Tetragonal Zr2CS2 from first principles

This crystal was built from Hf2CS2 (I-4m2; itself a randomly generated crystal) by replacing Hf by Zr.

How was it computed?
PBE+D3(BJ): plane-wave DFT (VASP), gave the structure

Computing times, on virtual CPUs of a shared Intel Xeon (Granite Rapids) server
Method | k-points | One run
PBE+D3(BJ) (VASP) | 9×9×9 | not given
r2SCAN (our DFT code) | 9×9×9 | 30 s on 1 CPU
HSE06 (our DFT code) | 5×5×5 | 62 s on 2 CPUs
One run is the wall time to compute the 5-atom cell from scratch, at fixed geometry with those k-points, plus any analysis of its bands, orbitals and charges, which differs between methods.

A machine-learned potential finds that this structure, once disturbed, distorts and gains at least 183 meV per atom. The formation energy's elemental references include diamond-cubic C and the S8 molecule.

What does the calculation predict?
Formation energy (eV/atom): PBE+D3(BJ) gives −0.902
Volume per atom (Å³): PBE+D3(BJ) gives 19.79

It has no band gap in PBE+D3(BJ).

What is known of its stability?
At 0 K, PBE+D3(BJ) in our DFT code finds no imaginary vibration at the zone centre.

Where are the atoms?
{"space_group": "I4/mmm (No. 139)", "abc_angstrom": [4.386, 4.386, 10.291], "angles": [90, 90, 90], "sites": [["C", "2b", 0, 0, 0.5], ["S", "4e", 0, 0, 0.152], ["Zr", "4c", 0, 0.5, 0]]}

Zr has 2 C at 2.19 and 4 S at 2.69 Å.